Relaxed point defects in Pd6SnSb (P4/mmm)

Each is one defect in a periodic cell, named by the atoms that it adds and removes. Nearby atoms may have rearranged, and its site needn't be the most stable one. Unless it was free, the lattice is the bulk crystal's, which may come from another functional.

One interstitial H atom (HPd24Sb4Sn4), relaxed in r2SCAN with the lattice free:
33
Lattice="-5.679 -5.6818 0 5.679 0 -8.0207 22.7161 0 -16.0415" pbc="T T T"
Pd 22.72 -2.9 -22.061
Pd 25.559 -0.059 -22.059
Pd 18.453 -4.326 -20.071
Pd 21.308 -1.473 -20.04
Pd 17.041 -2.9 -18.05
Sb 19.88 -2.933 -18.076
Pd 19.88 -0.059 -18.053
Sn 22.741 -0.059 -18.058
Pd 12.765 -4.313 -16.045
Pd 15.638 -4.313 -16.045
Pd 15.624 -1.472 -16.045
Pd 18.444 -1.487 -16.045
H 19.88 -0.059 -16.045
Pd 11.362 -2.9 -14.04
Sb 14.201 -2.867 -14.015
Pd 14.201 -0.059 -14.028
Sn 17.02 -0.059 -14.032
Pd 9.95 -1.473 -12.05
Pd 7.095 -4.326 -12.019
Pd 9.95 -4.326 -12.019
Pd 12.774 -1.473 -12.019
Sb 8.522 -2.867 -10.055
Pd 5.683 -2.9 -10.029
Pd 8.522 -0.059 -10.042
Sn 11.341 -0.059 -10.037
Pd 1.421 -4.327 -8.024
Pd 4.266 -4.327 -8.024
Pd 4.28 -1.487 -8.024
Pd 7.1 -1.472 -8.024
Sb 2.843 -2.933 -5.994
Sn 5.704 -0.059 -6.012
Pd -1.408 -4.326 -4.03
Pd 1.416 -1.473 -4.03

One interstitial B atom (BPd48Sb8Sn8), relaxed in r2SCAN with the lattice free:
65
Lattice="0.2124 -11.4452 -0.0007 -5.6347 -5.6156 8.0017 0.4237 -22.8915 -16.0062" pbc="T T T"
Sn 0.367 -22.86 -14.024
Pd -0.954 -27.159 -12.403
Pd -0.822 -32.887 -12.077
Pd -0.912 -29.985 -11.997
Pd -0.961 -24.311 -12.037
Sb -2.172 -31.484 -9.974
Pd -2.084 -28.227 -10.001
Pd 0.156 -25.99 -10.011
Sb -2.482 -25.608 -10.024
Pd -2.413 -22.795 -10.018
Sn 0.359 -22.844 -10.03
Pd 0.323 -20.071 -10.013
Pd -3.772 -29.981 -8.447
Pd -3.659 -35.686 -8.083
Pd -3.757 -32.815 -8.049
Pd -3.803 -27.147 -8.013
Pd -0.953 -24.304 -7.994
Pd -1.051 -21.433 -7.96
Pd -1.119 -18.527 -8.029
Pd -1.15 -15.693 -7.595
Sb -2.537 -25.635 -6.07
Pd -5.033 -37.048 -6.03
Sn -5.069 -34.275 -6.014
Pd -4.866 -31.129 -6.032
Pd -2.625 -28.892 -6.043
Pd -2.509 -22.878 -6.025
Sb -2.44 -20.066 -6.018
Sn 0.147 -11.349 -6.046
Pd -1.189 -15.725 -4.498
Pd -1.049 -21.43 -4.077
Pd -3.797 -27.134 -4.046
Pd -3.888 -24.232 -3.967
Pd -3.961 -21.363 -4.006
Pd -1.115 -18.529 -4.021
B 0.251 -14.306 -4.019
Pd -1.215 -12.835 -4.039
Pd -3.968 -18.515 -3.64
Sn -5.289 -22.814 -2.019
Pd -2.434 -22.784 -2.019
Sb -2.465 -20.02 -2.031
Pd -2.295 -16.784 -2.039
Pd -0.128 -14.602 -1.992
Sb -2.777 -14.16 -1.979
Sn 0.124 -11.345 -1.986
Pd 0.088 -8.609 -2.024
Pd -3.96 -18.506 -0.434
Pd -3.886 -24.221 -0.062
Pd -3.948 -21.354 -0.032
Pd -4.008 -15.697 -0.003
Pd -1.186 -12.874 -0.005
Pd -1.247 -10.006 0.025
Pd -1.338 -7.085 -0.033
Pd -1.386 -4.276 0.397
Sn -5.258 -22.883 1.949
Sb -2.568 -8.622 1.943
Pd -5.005 -19.625 1.955
Pd -2.839 -17.444 2.002
Pd -5.433 -14.173 1.988
Sb -2.668 -14.207 1.993
Pd -2.699 -11.444 1.982
Pd -4.018 -15.698 3.984
Pd -4.084 -12.797 4.04
Pd -4.131 -9.948 4.002
Pd -4.157 -7.058 4.461
Sn -5.493 -11.434 6.009

One interstitial C atom (CPd48Sb8Sn8), relaxed in r2SCAN with the lattice free:
65
Lattice="5.6234 5.6407 7.9986 11.45 -0.2006 -0.0016 22.9022 -0.3997 -16.003" pbc="T T T"
Pd 31.513 -0.489 -14.016
Sn 22.791 -0.332 -13.971
Pd 26.068 -0.063 -14.01
Pd 29.996 0.934 -12.023
Pd 21.476 1.04 -11.968
Pd 24.338 0.986 -11.998
Pd 27.18 0.97 -11.609
Sb 31.535 2.156 -10.066
Sn 22.877 -0.362 -10.005
Pd 34.351 2.3 -10.003
Sb 25.67 2.464 -9.999
Pd 28.908 2.637 -9.981
Pd 27.177 0.971 -8.38
Pd 21.454 1.055 -8.059
Pd 24.325 0.972 -8.021
Pd 18.554 1.13 -7.977
Pd 27.173 3.825 -8.009
Pd 32.854 3.757 -7.981
Pd 24.26 3.882 -7.949
Pd 29.998 3.768 -7.52
Pd 20.084 -0.326 -6
Sn 11.41 -0.15 -6.013
Pd 14.549 0.049 -5.994
Pd 16.808 2.314 -5.994
Sb 20.052 2.374 -5.95
Pd 22.81 2.427 -6.006
Sb 25.632 2.491 -6.011
Sn 34.358 5.093 -5.968
Pd 30.006 3.793 -4.429
Pd 24.263 3.88 -4.068
Pd 18.538 1.123 -4.015
Pd 12.87 1.165 -3.978
Pd 27.168 3.818 -4
Pd 21.387 3.977 -4.036
Pd 9.994 1.262 -3.946
Pd 15.7 1.148 -3.586
Sb 14.205 2.768 -2.063
Sn 11.349 -0.152 -2.047
Sb 20.074 2.45 -2.004
Pd 22.897 2.514 -2.008
Pd 17.449 2.828 -2.019
Pd 19.708 5.092 -2.02
Sn 22.847 5.292 -2
Pd 25.623 5.267 -2.014
Pd 15.709 1.173 -0.495
Pd 9.997 1.26 -0.065
C 2.866 -0.05 -0.004
Pd 12.852 1.184 -0.034
Pd 7.084 1.317 -0.004
Pd 15.703 4.012 -0.037
Pd 21.381 3.969 0.006
Pd 12.802 4.087 0.045
Pd 18.529 3.97 0.365
Pd 5.348 2.505 1.968
Pd 11.355 2.641 1.988
Sb 8.586 2.678 1.985
Sn 22.83 5.303 1.99
Sb 14.172 2.785 2.051
Pd 18.526 3.971 3.594
Pd 15.711 4.007 4.008
Pd 12.78 4.102 3.955
Pd 9.918 4.156 3.984
Pd 8.189 5.204 5.997
Pd 14.194 5.43 6.001
Sn 11.466 5.473 5.957

One interstitial O atom (OPd48Sb8Sn8), relaxed in r2SCAN with the lattice free:
65
Lattice="0.0409 11.3877 -0.0152 5.7074 -5.6625 -8.0438 -0.0657 -22.7538 -16.061" pbc="T T T"
Pd 5.546 -25.532 -22.119
Sn 5.636 -22.737 -22.113
Pd 5.604 -19.816 -22.109
Sn 5.675 -17.038 -22.079
Pd 4.262 -21.334 -20.093
Pd 4.289 -15.656 -20.074
Pd 4.22 -18.495 -19.993
Pd 4.242 -12.804 -19.951
Pd 2.683 -22.614 -18.138
Sb 2.812 -19.855 -18.087
Pd 2.742 -17.006 -18.096
Sb 2.819 -14.201 -18.092
Pd 4.495 -9.965 -16.361
Pd 4.315 -12.774 -16.306
Pd 4.269 -18.479 -16.167
Pd 1.037 -21.493 -16.139
Pd 4.241 -15.612 -16.134
Pd 1.432 -12.882 -16.112
Pd 1.409 -18.563 -16.022
Pd 1.331 -15.71 -16.01
O 2.856 -9.936 -15.047
Sb 2.786 -14.33 -14.083
Pd 5.505 -14.081 -14.082
Pd 5.605 -8.456 -14.104
Pd 2.936 -5.686 -14.105
Sn 5.712 -5.664 -14.091
Pd 2.95 -11.79 -14.029
Sb 2.852 -8.333 -13.905
Pd 1.394 -15.641 -12.166
Pd 1.443 -9.945 -12.202
Pd 4.275 -9.981 -12.088
Pd 1.356 -7.068 -12.084
Pd 4.311 -4.262 -12.069
Pd 1.352 -12.755 -12.021
Pd 4.281 -7.104 -11.968
Pd 4.298 -1.402 -11.86
Pd 0.158 -8.632 -10.055
Sn 0.057 -5.692 -10.118
Sn 5.683 -5.668 -10.123
Pd 2.788 -5.632 -10.077
Pd 0.169 -2.838 -10.1
Sb 2.874 -2.81 -10.068
Sn -0.027 -11.382 -10.031
Pd 2.733 -11.223 -10.03
Sb 2.879 -8.488 -10.008
Pd 4.345 -1.345 -8.201
Pd 4.333 -7.025 -8.139
Pd 4.161 -4.174 -8.09
Pd 1.436 -7.104 -8.013
Pd 1.457 -1.409 -8.033
Pd 4.275 1.486 -8.043
Pd 1.456 -4.264 -7.936
Pd 1.418 1.428 -7.87
Sn -0.013 -5.659 -6.048
Sb 2.858 -2.852 -6.021
Pd 2.97 -0.113 -6.039
Sb 2.888 2.869 -6.046
Pd 2.979 5.634 -6.047
Pd 1.444 1.458 -4.223
Pd 1.436 -4.253 -4.134
Pd 1.425 4.308 -4.093
Pd 1.409 -1.397 -4.045
Pd 0.14 2.823 -2.077
Sn 0.049 5.708 -2.031
Pd 0.097 8.471 -2.047

One interstitial Zn atom (Pd48Sb8Sn8Zn), relaxed in r2SCAN with the lattice free:
65
Lattice="-5.8739 -5.8561 -7.9819 5.6738 -5.6049 -8.0169 23.0455 0.4502 15.9654" pbc="T T T"
Pd 2.595 -11.39 -14.044
Pd 3.916 -10.11 -11.984
Sb 2.528 -8.631 -10.005
Pd 5.116 -8.128 -9.737
Pd 7.002 -9.867 -8.498
Pd 9.881 -9.877 -8.052
Pd 1.303 -7.077 -8.004
Pd 7.023 -7.008 -8.044
Pd 4.113 -7.045 -7.485
Sb 8.559 -8.304 -6.055
Sn -0.187 -5.812 -5.974
Sn 5.709 -5.547 -6.012
Pd 2.456 -5.317 -6.002
Pd 4.167 -7.074 -4.425
Pd 9.948 -7.002 -4.081
Pd 12.768 -9.739 -3.987
Pd 7.014 -7.068 -4.004
Pd 4.238 -4.236 -4.021
Pd 7.038 -4.182 -3.976
Pd 1.559 -4.481 -3.429
Sb 14.157 -8.437 -2.012
Pd 11.317 -8.345 -2.018
Pd 16.795 -7.998 -2.035
Pd 14.644 -5.864 -1.969
Sn 5.69 -5.59 -2.022
Pd 8.518 -5.643 -1.989
Sn 11.307 -5.586 -2.004
Sb 2.91 -2.706 -1.979
Pd 5.631 -2.719 -2.012
Pd 18.603 -9.696 -0.583
Pd 21.413 -9.663 -0.064
Pd 7.098 -4.143 -0.072
Pd 12.835 -6.864 -0.016
Pd 10.018 -4.111 0.022
Pd 4.303 -1.331 0.037
Pd 15.714 -6.874 0.43
Sb 20.188 -8.11 1.938
Pd 8.524 -5.493 1.939
Sn 17.283 -5.299 1.919
Pd 13.946 -5.021 1.884
Pd 11.795 -2.887 1.95
Sn 11.352 -5.546 1.972
Pd 5.725 -2.791 1.968
Sb 8.493 -2.748 1.998
Pd 15.483 -6.654 3.378
Pd 21.552 -6.703 3.891
Pd 18.8 -6.631 3.917
Pd 10.029 -4.068 3.954
Pd 15.743 -3.982 3.955
Pd 7.173 -1.298 3.976
Pd 12.875 -4.062 4.375
Pd 26.134 -5.568 5.916
Sn 17.23 -5.324 5.924
Sn 22.881 -5.337 5.926
Sb 14.423 -2.532 5.934
Pd 20.121 -5.351 5.977
Pd 18.613 -3.949 7.895
Pd 12.899 -1.168 7.91
Pd 21.567 -3.877 7.959
Pd 15.819 -1.137 8.004
Pd 23.475 -2.757 9.652
Pd 17.285 -2.561 9.944
Sb 20.007 -2.573 9.91
Zn 22.981 -2.415 11.948
Pd 18.679 -1.044 11.953

One interstitial F atom (FPd48Sb8Sn8), relaxed in r2SCAN with the lattice free:
65
Lattice="5.6772 5.7074 8.0447 5.7367 -5.7435 8.0283 22.8524 -0.0955 16.0557" pbc="T T T"
Sn 5.708 -0.019 6.011
Pd 5.737 2.733 6.039
Pd 7.159 -1.468 7.852
Pd 7.122 -4.349 8.043
Pd 7.115 1.321 8.131
Pd 9.987 1.441 8.202
Pd 8.916 -0.39 9.877
Sb 8.555 -3.002 10.048
Pd 11.399 -2.797 10.013
Sn 11.505 -0.05 10.001
Sb 8.557 2.824 10.017
Pd 8.506 5.594 10.043
Pd 10.071 1.371 11.81
Pd 10.026 -4.361 11.968
Pd 12.868 1.397 12.03
Pd 12.844 -1.472 12.112
Pd 9.932 4.212 12.057
Pd 10.023 -1.5 12.184
Pd 12.785 4.263 12.253
Pd 14.366 -5.537 14.021
Pd 16.872 -3.121 14.049
Sb 14.24 -2.852 14.049
Pd 14.312 0.029 14.049
Sn 17.09 -0.007 14.035
Pd 17.028 2.726 14.033
Sn 11.435 -0.054 14.051
Pd 11.263 2.656 14.052
Sb 14.236 2.791 14.052
Pd 18.577 -1.515 15.759
Pd 15.721 4.231 15.826
Pd 12.873 -1.496 16
Pd 15.749 -1.451 16.043
Pd 18.512 1.339 16.09
Pd 15.668 1.389 16.155
Pd 21.399 1.365 16.323
Pd 17.331 -2.769 18.036
Pd 19.837 -0.301 18.031
Sb 20.031 -2.972 18.066
Sn 17.107 -0.06 18.062
Sn 22.862 -0.139 18.053
Sb 19.898 2.779 18.079
Pd 19.878 5.554 18.064
Pd 21.399 1.314 19.816
Pd 21.488 -4.419 19.961
Pd 24.247 1.346 20.038
Pd 18.532 1.356 19.986
Pd 21.357 -1.537 20.093
Pd 24.174 -1.369 20.124
Pd 21.418 4.197 20.08
Pd 24.498 -4.02 20.274
Pd 24.325 4.001 20.658
Pd 25.906 -5.578 22.121
Sn 22.83 -0.07 22.053
Pd 25.743 -0.048 22.064
Sb 25.738 -2.875 22.167
Sb 25.824 2.665 22.165
Pd 24.271 -1.535 24.006
Pd 27.155 -1.547 24.024
Pd 24.229 1.332 24.07
Pd 27.086 1.375 24.147
Pd 27.147 4.231 24.063
Sn 28.307 -0.13 25.943
Pd 28.711 -2.825 26.107
Pd 28.608 2.781 26.128
F 29.97 -0.146 27.146

One interstitial N atom (NPd48Sb8Sn8), relaxed in r2SCAN with the lattice free:
65
Lattice="-5.6748 5.7154 8.0317 -5.6748 -5.7154 8.0317 22.7308 0 -16.041" pbc="T T T"
Pd 20.002 0.06 -14.039
Pd 17.218 -2.853 -10.045
Pd 14.17 -0.004 -9.984
Sn 17.069 0.013 -10.035
Pd 17.126 2.863 -10.026
Pd 15.65 -1.411 -8.143
Pd 12.791 -1.413 -7.971
Pd 15.652 1.426 -8.05
Pd 12.803 1.423 -7.905
Pd 11.369 -2.853 -5.997
Sb 14.127 -2.853 -6.018
Pd 14.327 -0.05 -6.007
Pd 8.597 0.029 -6.01
Sn 11.373 0.014 -6.01
Sb 14.227 2.863 -6.011
Pd 12.815 1.436 -4.116
Pd 12.815 4.289 -4.116
Pd 9.926 -4.288 -3.98
Pd 12.791 -4.302 -4.022
Pd 9.926 -1.417 -3.98
Pd 12.791 -1.403 -4.022
Pd 7.049 -1.176 -3.926
Pd 9.985 1.421 -3.919
Pd 9.985 4.304 -3.919
Pd 5.916 -2.853 -1.97
Sb 8.639 -2.853 -1.973
Sn 5.692 0.046 -1.957
Pd 8.495 0.014 -1.953
Sn 11.394 -0.003 -2.003
Pd 5.761 2.863 -1.992
Sb 8.56 2.863 -1.998
Pd 4.287 -1.429 -0.107
Pd 9.975 1.421 -0.112
Pd 1.432 -1.421 0.027
Pd 9.978 -1.416 -0.018
Pd 4.292 1.405 -0.048
Pd 7.128 -1.413 0.126
Pd 1.412 1.438 0.074
Pd 7.116 1.422 0.061
Sb 3.034 2.863 1.863
Sb 2.826 -2.853 1.985
Pd 5.538 -2.853 2.014
Sn 0.031 -0.021 1.979
Pd 2.923 -0.019 2.022
Sn 5.698 -0.004 2.022
N 1.388 2.863 3.022
Pd -1.373 -4.292 4.047
Pd 1.466 -4.215 3.99
Pd 1.466 -1.491 3.99
Pd -1.373 -1.413 4.047
Pd 1.374 1.186 4.106
Pd -1.424 1.424 4.13
Pd -1.424 4.301 4.13
Sb -2.785 -2.853 5.987
Pd -2.909 -0.055 6.018
Sb -2.814 2.863 6.011
Sn 0.017 -0.036 6.075
Pd -1.387 1.439 7.925
Pd -1.382 -1.395 7.983
Pd -4.263 -1.428 8.105
Pd -4.243 1.431 8.058
Pd -5.983 -2.853 9.978
Sn -5.644 0.031 10.011
Pd -5.735 2.863 10.03
Pd -8.584 0.065 14.05

One interstitial Al atom (AlPd48Sb8Sn8), relaxed in r2SCAN with the lattice free:
65
Lattice="5.5702 5.6884 8.0223 5.842 -5.8716 7.9603 22.9138 -0.4537 15.9194" pbc="T T T"
Pd 4.278 1.333 4.076
Sn 5.649 -0.053 6.042
Pd 7.233 -4.475 7.975
Al 8.585 -0.185 7.984
Pd 6.989 1.5 8.088
Pd 7.01 4.272 8.084
Pd 6.991 -1.777 8.566
Sn 11.521 -0.317 9.927
Pd 8.748 -5.877 9.982
Sb 8.741 -3.17 10.022
Pd 11.016 2.326 9.969
Sb 8.417 2.934 10.057
Pd 8.902 0.324 10.246
Pd 12.893 -1.704 11.893
Pd 10.038 -1.578 11.968
Pd 15.7 1.089 12.004
Pd 12.767 1.174 11.962
Pd 9.974 4.144 12.029
Pd 9.985 1.326 12.536
Pd 13.839 4.993 13.746
Sb 14.271 -3.072 13.907
Pd 14.264 -0.365 13.948
Sb 14.323 2.384 13.935
Pd 11.533 -3.05 13.962
Sn 11.482 -0.28 14.005
Sn 17.142 -0.309 13.963
Pd 11.724 2.992 14.023
Pd 16.021 -4.465 15.363
Pd 21.466 -1.851 15.949
Pd 15.731 1.045 15.907
Pd 18.618 1.027 15.939
Pd 15.751 3.818 15.903
Pd 15.78 -1.767 15.954
Pd 18.522 3.965 16.019
Pd 18.616 -1.824 16.356
Pd 20.187 -6.145 17.925
Sb 20.148 -3.377 17.903
Sn 22.942 -0.515 17.926
Sn 17.1 -0.274 17.947
Pd 22.889 -3.345 17.968
Pd 20.289 -0.067 17.965
Pd 22.407 2.079 18.029
Pd 17.049 2.496 17.989
Sb 19.832 2.57 17.992
Pd 18.598 -1.88 19.416
Pd 24.384 -1.914 19.884
Pd 21.505 -1.847 19.891
Pd 24.249 0.97 19.923
Pd 24.421 -4.849 19.958
Pd 18.544 1.024 19.983
Pd 21.405 3.894 19.988
Pd 21.393 1.017 20.444
Pd 23.037 -3.351 21.881
Sb 25.778 -3.319 21.946
Sn 22.989 -0.552 21.9
Pd 25.739 -0.552 21.924
Sb 25.823 2.294 21.919
Pd 23.247 2.784 21.882
Pd 25.365 4.931 21.946
Pd 27.31 -4.872 23.493
Pd 27.214 -2.003 23.929
Pd 27.133 0.899 23.892
Pd 24.282 0.995 23.942
Sn 28.508 -0.455 25.971
Pd 30.104 -2.025 27.427

One interstitial He atom (HePd48Sb8Sn8), relaxed in r2SCAN with the lattice free:
65
Lattice="-5.6614 -5.6819 -8.0635 5.745 -5.745 -8.0781 0.1467 -22.8333 -16.1562" pbc="T T T"
Pd 1.619 -29.973 -27.966
Pd -2.601 -28.543 -26.265
Sn 0.182 -28.536 -26.277
Pd 0.188 -25.754 -26.265
Pd -1.162 -27.193 -24.273
Pd 1.634 -27.11 -24.15
Pd 4.47 -27.128 -23.968
Sb -2.666 -25.688 -22.72
Sb 2.986 -25.667 -22.223
Pd 0.079 -25.645 -22.205
Pd -5.272 -25.534 -22.197
Pd -2.821 -23.083 -22.197
Sn 0.166 -22.877 -22.188
Pd 2.958 -22.898 -22.202
Pd -1.305 -21.391 -20.447
Pd 1.604 -24.287 -20.151
Pd 4.478 -24.29 -20.241
Pd 1.546 -21.433 -20.154
Pd -1.169 -24.1 -20.104
Pd 1.53 -18.541 -19.943
Sb 3.03 -20.041 -18.254
Sn 0.146 -22.855 -18.187
Pd -0.09 -20.124 -18.185
Sb -2.759 -19.893 -18.161
Pd -2.588 -22.581 -18.134
Sn 0.099 -17.111 -18.147
Pd 1.574 -18.586 -16.461
Pd 1.513 -21.477 -16.281
Pd 4.465 -18.525 -16.281
Pd -4.138 -18.521 -16.197
Pd -1.258 -18.532 -16.128
Pd 1.52 -15.753 -16.128
Pd -1.313 -15.699 -16.041
Pd 4.371 -15.736 -15.89
Sn 0.127 -17.138 -14.117
Sb -2.703 -14.308 -14.106
Sb 2.911 -14.252 -14.145
Pd 0.142 -14.224 -14.124
Pd -5.387 -14.133 -14.106
Pd -2.878 -11.625 -14.106
Sn 0.121 -11.433 -14.109
Pd -1.366 -9.962 -12.369
Pd -1.314 -15.698 -12.187
Pd 1.534 -15.744 -12.162
Pd 4.338 -12.955 -12.177
Pd 1.531 -12.871 -12.073
Pd -1.324 -12.812 -12.075
Pd 1.343 -10.097 -12.026
Sn 0.099 -11.412 -10.109
Pd 2.978 -11.355 -10.091
Pd -2.633 -11.176 -10.107
Pd -0.175 -8.678 -10.055
Pd 5.687 -8.646 -10.091
Sb -2.863 -8.507 -10.083
Sb 2.885 -8.553 -9.877
Pd 1.417 -7.085 -8.242
Pd 1.449 -10.006 -8.073
Pd -4.235 -7.128 -8.118
Pd 4.338 -7.117 -8.073
Pd -1.391 -7.155 -7.994
Sn 0.061 -5.729 -6.065
Pd -2.857 -5.6 -6.049
He -2.631 -3.037 -4.251
Pd 1.542 -4.261 -4.099
Pd -1.154 -4.515 -4.048
